Relaxed structures: R3m GeTe(11-20) on F-43m BN(100)

3 cells of GeTe(11-20) on 12 of BN(100), with [1-100] along [001]; the film is strained by +0.8% and −0.2% in the plane and −0.3% along its normal. The learned potential PET-MAD placed the film on the substrate, for up to three pairs of terminations. DFT then relaxed up to 6 Å on each side of the interface, with the rest of the substrate held and the rest of the film rigid, and the same atoms of each slab alone.

The interface (96 B, 33 Ge, 96 N and 33 Te atoms), relaxed in r2SCAN+rVV10:
258
Lattice="5.1061 5.1061 0 -7.6592 7.6592 0 0 0 50.4" pbc="T T F"
B -0.003 0.002 6.929
B -2.556 2.555 6.929
B 2.55 2.555 6.929
B -5.109 5.108 6.929
B -0.002 5.108 6.929
B -2.556 7.661 6.929
N -0.001 1.27 7.313
N -2.554 3.823 7.313
N -0.001 3.839 7.31
N 2.552 3.823 7.313
N -5.107 6.376 7.313
N -2.554 6.392 7.31
N -0.001 6.376 7.313
N 2.552 6.392 7.31
N -5.107 8.945 7.31
N -2.554 8.929 7.313
N -0.001 8.945 7.31
N -2.554 11.498 7.31
B -1.276 1.277 8.218
B 1.276 1.277 8.217
B -3.828 3.83 8.218
B -1.277 3.83 8.217
B 1.278 3.83 8.218
B 3.829 3.83 8.217
B -6.382 6.383 8.218
B -3.83 6.383 8.217
B -1.275 6.383 8.218
B 1.276 6.383 8.217
B -3.829 8.937 8.218
B -1.277 8.936 8.217
N -1.264 2.553 9.125
N 1.264 2.553 9.125
N -3.817 5.106 9.125
N -1.289 5.106 9.125
N 1.289 5.106 9.125
N 3.817 5.106 9.125
N -6.37 7.659 9.125
N -3.842 7.659 9.125
N -1.264 7.659 9.125
N 1.264 7.659 9.125
N -3.817 10.212 9.125
N -1.289 10.212 9.125
B 0 0 10.032
B -2.553 2.553 10.032
B 0.001 2.554 10.032
B 2.553 2.553 10.032
B -5.106 5.106 10.032
B -2.552 5.107 10.032
B 0 5.106 10.032
B 2.554 5.107 10.032
B -5.105 7.66 10.032
B -2.553 7.659 10.032
B 0.001 7.66 10.032
B -2.552 10.213 10.032
N 0 1.276 10.921
N -2.553 3.83 10.921
N 0 3.83 10.921
N 2.553 3.83 10.921
N -5.106 6.383 10.921
N -2.553 6.383 10.921
N 0 6.383 10.921
N 2.553 6.383 10.921
N -5.106 8.936 10.921
N -2.553 8.936 10.921
N 0 8.936 10.921
N -2.553 11.489 10.921
B -1.276 1.276 11.824
B 1.276 1.276 11.824
B -3.83 3.83 11.824
B -1.276 3.83 11.824
B 1.277 3.83 11.824
B 3.83 3.83 11.824
B -6.383 6.383 11.824
B -3.83 6.383 11.824
B -1.276 6.383 11.824
B 1.276 6.383 11.824
B -3.83 8.936 11.824
B -1.276 8.936 11.824
N -1.276 2.553 12.727
N 1.277 2.553 12.727
N -3.83 5.106 12.727
N -1.276 5.106 12.727
N 1.277 5.106 12.727
N 3.83 5.106 12.727
N -6.383 7.659 12.727
N -3.83 7.659 12.727
N -1.276 7.659 12.727
N 1.277 7.659 12.727
N -3.83 10.212 12.727
N -1.277 10.212 12.727
B 0 0 13.629
B -2.553 2.553 13.629
B 0 2.553 13.629
B 2.553 2.553 13.629
B -5.106 5.106 13.629
B -2.553 5.106 13.629
B 0 5.106 13.629
B 2.553 5.106 13.629
B -5.106 7.659 13.629
B -2.553 7.659 13.629
B 0 7.659 13.629
B -2.553 10.212 13.629
N 0 1.276 14.532
N -2.553 3.83 14.532
N 0 3.83 14.532
N 2.553 3.83 14.532
N -5.106 6.383 14.532
N -2.553 6.383 14.532
N 0 6.383 14.532
N 2.553 6.383 14.532
N -5.106 8.936 14.532
N -2.553 8.936 14.532
N 0 8.936 14.532
N -2.553 11.489 14.532
B -1.276 1.276 15.435
B 1.276 1.276 15.435
B -3.83 3.83 15.435
B -1.276 3.83 15.435
B 1.277 3.83 15.435
B 3.83 3.83 15.435
B -6.383 6.383 15.435
B -3.83 6.383 15.435
B -1.276 6.383 15.435
B 1.276 6.383 15.435
B -3.83 8.936 15.435
B -1.276 8.936 15.435
N -1.276 2.553 16.337
N 1.277 2.553 16.337
N -3.83 5.106 16.337
N -1.276 5.106 16.337
N 1.277 5.106 16.337
N 3.83 5.106 16.337
N -6.383 7.659 16.337
N -3.83 7.659 16.337
N -1.276 7.659 16.337
N 1.277 7.659 16.337
N -3.83 10.212 16.337
N -1.277 10.212 16.337
B -2.56 2.559 17.234
B 0.004 2.556 17.238
B 2.554 2.561 17.231
B -2.554 5.099 17.237
B -0.001 5.113 17.233
B 2.554 5.115 17.234
B -5.118 7.646 17.249
B -7.649 7.655 17.246
B -2.55 7.652 17.235
B -0.004 7.661 17.246
B -2.54 10.213 17.245
B -0.009 10.207 17.247
N 0.017 1.258 18.144
N -2.562 3.817 18.137
N 2.567 3.84 18.136
N 0.005 3.855 18.126
N -2.545 6.374 18.123
N 0 6.366 18.144
N 2.55 6.399 18.138
N -5.113 8.944 18.131
N -2.548 8.928 18.121
N -0.013 8.946 18.146
N -5.126 6.359 18.166
N -2.531 11.509 18.174
B -1.281 1.322 19.023
B -1.295 3.804 19.034
B 1.295 3.82 19.031
B -3.819 6.362 19.033
B -3.825 8.937 19.006
B -3.811 11.466 19.042
B 1.307 1.333 19.057
B -1.299 6.388 19.056
B 1.28 6.415 19.054
B -1.281 8.909 19.084
B 1.247 8.932 19.072
B -1.266 11.43 19.14
N -3.834 7.649 19.827
N -1.215 2.566 19.891
N 1.211 2.582 19.888
N -3.814 5.116 19.921
N 3.821 5.157 19.944
N -1.217 7.627 19.916
N 1.202 7.656 19.945
N -3.833 10.222 19.911
N -1.35 5.098 19.974
N 1.351 5.11 19.96
N -1.39 10.166 20.024
N -6.259 7.653 20.14
B -2.643 4.965 20.616
B -2.646 9.989 20.6
B 0.012 2.678 20.729
B 2.591 5.079 20.662
B -0.032 7.59 20.703
B -4.912 7.772 20.663
Ge -0.03 0.574 21.375
Ge 0.005 4.911 21.377
Te -3.493 8.457 22.475
Te -2.613 3.958 22.744
Ge -0.087 8.362 22.746
Te 3.022 4.652 22.816
Te -1.023 10.657 24.417
Ge -2.944 5.967 24.613
Te 0.715 2.172 24.72
Te -0.175 6.571 24.712
Ge -3.735 10.029 24.709
Ge 3.122 6.768 24.846
Ge -6.324 7.541 26.527
Te -2.759 4.026 26.704
Ge 0.503 4.05 26.709
Ge -0.409 8.515 26.695
Te 3.221 4.786 26.814
Te -3.621 8.164 26.774
Te 0.629 2.237 28.825
Ge -2.936 5.861 28.824
Te -0.222 6.492 28.825
Ge 3.022 6.712 28.824
Ge -3.787 10.116 28.824
Te -1.073 10.748 28.825
Te -2.776 3.939 30.907
Ge 0.468 4.159 30.906
Te 3.182 4.79 30.907
Ge -6.34 7.563 30.906
Te -3.626 8.195 30.907
Ge -0.382 8.414 30.906
Te 0.629 2.237 32.989
Ge -2.936 5.861 32.988
Te -0.222 6.492 32.989
Ge 3.022 6.712 32.988
Ge -3.787 10.116 32.988
Te -1.073 10.748 32.989
Te -2.776 3.939 35.071
Ge 0.468 4.159 35.07
Te 3.182 4.79 35.071
Ge -6.34 7.563 35.07
Te -3.626 8.195 35.071
Ge -0.382 8.414 35.07
Te 0.629 2.237 37.153
Ge -2.936 5.861 37.151
Te -0.222 6.492 37.153
Ge 3.022 6.712 37.151
Ge -3.787 10.116 37.151
Te -1.073 10.748 37.153
Ge 0.54 4.204 39.14
Ge -6.268 7.608 39.14
Ge -0.311 8.459 39.14
Te -2.775 3.971 39.213
Te 3.182 4.822 39.213
Te -3.626 8.226 39.213
Te 0.609 2.295 41.409
Te -0.242 6.55 41.409
Te -1.093 10.805 41.409
Ge -3.04 6.023 41.604
Ge 2.917 6.874 41.604
Ge -3.891 10.278 41.604
Ge 0.482 4.417 43.209
Ge -6.327 7.821 43.209
Ge -0.369 8.672 43.209
Te -2.817 3.993 43.479
Te 3.14 4.844 43.479
Te -3.668 8.248 43.479

The strained slab of R3m GeTe(11-20) alone (33 Ge and 33 Te atoms), relaxed in r2SCAN+rVV10:
66
Lattice="5.1061 5.1061 0 -7.6592 7.6592 0 0 0 34.56" pbc="T T F"
Te -2.955 4.091 6.879
Te 3.002 4.942 6.88
Te -3.806 8.346 6.879
Ge 0.381 4.517 7.094
Ge -6.428 7.921 7.094
Ge -0.47 8.772 7.094
Ge -3.173 6.11 8.742
Ge 2.784 6.961 8.742
Ge -4.024 10.365 8.742
Te 0.48 2.394 8.901
Te -0.371 6.649 8.901
Te -1.222 10.904 8.901
Te -2.913 4.07 11.045
Te 3.044 4.921 11.045
Te -3.764 8.325 11.045
Ge 0.411 4.3 11.146
Ge -6.397 7.704 11.146
Ge -0.44 8.555 11.146
Te 0.504 2.324 13.115
Ge -3.06 5.947 13.114
Te -0.347 6.579 13.115
Ge 2.897 6.799 13.114
Ge -3.911 10.203 13.114
Te -1.198 10.834 13.115
Te -2.9 4.026 15.197
Ge 0.344 4.245 15.196
Te 3.057 4.877 15.197
Ge -6.464 7.65 15.196
Te -3.751 8.281 15.197
Ge -0.507 8.501 15.196
Te 0.504 2.324 17.279
Ge -3.06 5.947 17.278
Te -0.347 6.579 17.279
Ge 2.897 6.799 17.278
Ge -3.911 10.203 17.278
Te -1.198 10.834 17.279
Te -2.9 4.026 19.361
Ge 0.344 4.245 19.359
Te 3.057 4.877 19.361
Ge -6.464 7.65 19.359
Te -3.751 8.281 19.361
Ge -0.507 8.501 19.359
Te 0.504 2.324 21.443
Ge -3.06 5.947 21.441
Te -0.347 6.579 21.443
Ge 2.897 6.799 21.441
Ge -3.911 10.203 21.441
Te -1.198 10.834 21.443
Ge 0.415 4.29 23.43
Ge -6.393 7.694 23.43
Ge -0.436 8.545 23.43
Te -2.9 4.058 23.503
Te 3.057 4.909 23.503
Te -3.751 8.313 23.503
Te 0.484 2.382 25.699
Te -0.367 6.637 25.699
Te -1.218 10.892 25.699
Ge -3.164 6.109 25.894
Ge 2.793 6.96 25.894
Ge -4.015 10.364 25.894
Ge 0.357 4.503 27.499
Ge -6.451 7.907 27.499
Ge -0.494 8.758 27.499
Te -2.942 4.08 27.769
Te 3.015 4.931 27.769
Te -3.793 8.335 27.769
